Relaxed surfaces of Sc2MoO6 (P321)

Miller indices refer to the conventional cell with roughly a = 8.7 Å, c = 4.8 Å. A slab's termination, or an adsorbate's site, needn't be the most stable one. Unless it was free, the lattice is the bulk crystal's, which may come from another functional.

A (10-10) slab (6 Mo, 36 O and 12 Sc atoms), relaxed in r2SCAN+rVV10:
54
Lattice="4.7536 0 0 0 8.695 0 0 0 30.611" pbc="T T F"
O 3.586 0.207 7.22
O 1.232 7.679 7.93
O 1.681 1.827 8.408
Mo 2.485 0.188 8.479
Sc 0.284 6.696 9.353
O 3.227 7.32 9.602
Sc 2.61 2.906 9.848
O 3.954 4.515 9.822
O 3.512 1.174 9.944
O 1.364 5.422 10.648
O 0.954 8.155 10.629
O 1.047 2.754 11.05
Sc 0.016 0.979 11.532
Mo 0.029 4.343 11.506
Sc 2.418 7.039 11.495
O 3.531 2.961 11.983
O 3.804 5.688 12.34
O 3.417 8.505 12.534
O 1.016 4.408 13.153
O 1.241 1.227 13.305
O 1.335 7.216 13.349
Sc 2.324 2.936 13.693
Mo 2.349 8.601 14.137
Sc 0.03 5.873 14.323
O 3.44 1.41 14.68
O 3.415 4.328 14.876
O 3.477 7.358 15.022
O 1.276 3.01 15.589
O 1.339 8.676 15.735
O 1.314 5.758 15.931
Sc 4.723 1.525 16.288
Mo 2.405 4.253 16.474
Sc 2.43 7.283 16.918
O 3.419 2.868 17.262
O 3.513 5.574 17.306
O 3.737 0.06 17.458
O 1.337 4.157 18.077
O 0.95 1.34 18.271
O 1.222 7.309 18.628
Sc 2.336 2.692 19.116
Sc 4.738 5.327 19.079
Mo 4.725 8.691 19.105
O 3.706 7.101 19.561
O 3.39 1.074 19.963
O 3.799 3.808 19.982
O 1.242 5.521 20.667
O 0.799 0.167 20.789
Sc 2.144 7.254 20.763
O 1.527 2.972 21.009
Sc 4.47 2.349 21.258
Mo 2.269 4.535 22.132
O 3.073 6.175 22.203
O 3.521 3.331 22.681
O 1.168 4.554 23.391

A (10-10) slab (9 Mo, 54 O and 18 Sc atoms), relaxed in r2SCAN+rVV10 with the first 33 atoms held:
81
Lattice="4.7536 0 0 0 8.695 0 0 0 38.1411" pbc="T T F"
O 3.447 1.447 14.691
O 3.458 4.389 14.98
O 3.447 7.417 14.983
O 1.296 0.042 15.631
O 1.307 3.07 15.628
O 1.307 5.794 15.92
Sc 0 1.596 16.307
Mo 2.381 4.348 16.561
Sc 2.377 7.405 16.836
O 3.458 2.958 17.314
O 3.458 5.695 17.387
O 3.689 0.153 17.495
O 1.307 4.179 18.134
O 1.064 1.288 18.15
O 1.064 7.254 18.416
Mo 0 0 19.071
Sc 2.377 2.58 19.071
Sc 0 5.504 19.071
O 3.689 7.254 19.725
O 3.689 1.288 19.991
O 3.447 4.179 20.007
O 1.064 0.153 20.646
O 1.296 2.958 20.827
O 1.296 5.695 20.754
Sc 2.377 7.405 21.305
Mo 2.372 4.348 21.581
Sc 0 1.596 21.834
O 3.447 5.794 22.221
O 3.458 0.042 22.51
O 3.447 3.07 22.513
O 1.296 4.389 23.161
O 1.307 7.417 23.158
O 1.307 1.447 23.45
O 3.595 0.253 7.203
O 1.243 7.724 7.905
O 1.692 1.878 8.381
Mo 2.49 0.237 8.459
Sc 0.291 6.747 9.332
O 3.237 7.371 9.582
Sc 2.615 2.959 9.827
O 3.935 4.583 9.829
O 3.519 1.23 9.922
O 1.349 5.483 10.644
O 0.972 8.217 10.593
O 1.027 2.818 10.99
Sc 0.032 1.039 11.496
Mo 0.025 4.387 11.507
Sc 2.423 7.076 11.467
O 3.528 3.012 11.989
O 3.787 5.727 12.356
O 3.431 8.557 12.491
O 1.021 4.448 13.147
O 1.279 1.335 13.254
O 1.325 7.283 13.302
Sc 2.378 3.035 13.766
Mo 2.347 8.683 14.062
Sc 0.01 5.939 14.304
Sc 4.744 5.939 23.838
Mo 2.407 8.683 24.079
Sc 2.375 3.035 24.375
O 3.429 7.283 24.839
O 3.474 1.335 24.887
O 3.733 4.448 24.994
O 1.323 8.557 25.65
O 0.967 5.727 25.785
O 1.226 3.012 26.152
Sc 4.721 1.039 26.645
Mo 4.729 4.387 26.634
Sc 2.331 7.076 26.674
O 3.726 2.818 27.151
O 3.405 5.483 27.497
O 3.782 8.217 27.548
O 1.234 1.23 28.219
Sc 2.138 2.959 28.314
O 0.818 4.583 28.312
O 1.517 7.371 28.559
Sc 4.463 6.747 28.809
Mo 2.264 0.237 29.683
O 3.062 1.878 29.76
O 3.51 7.724 30.236
O 1.158 0.253 30.938
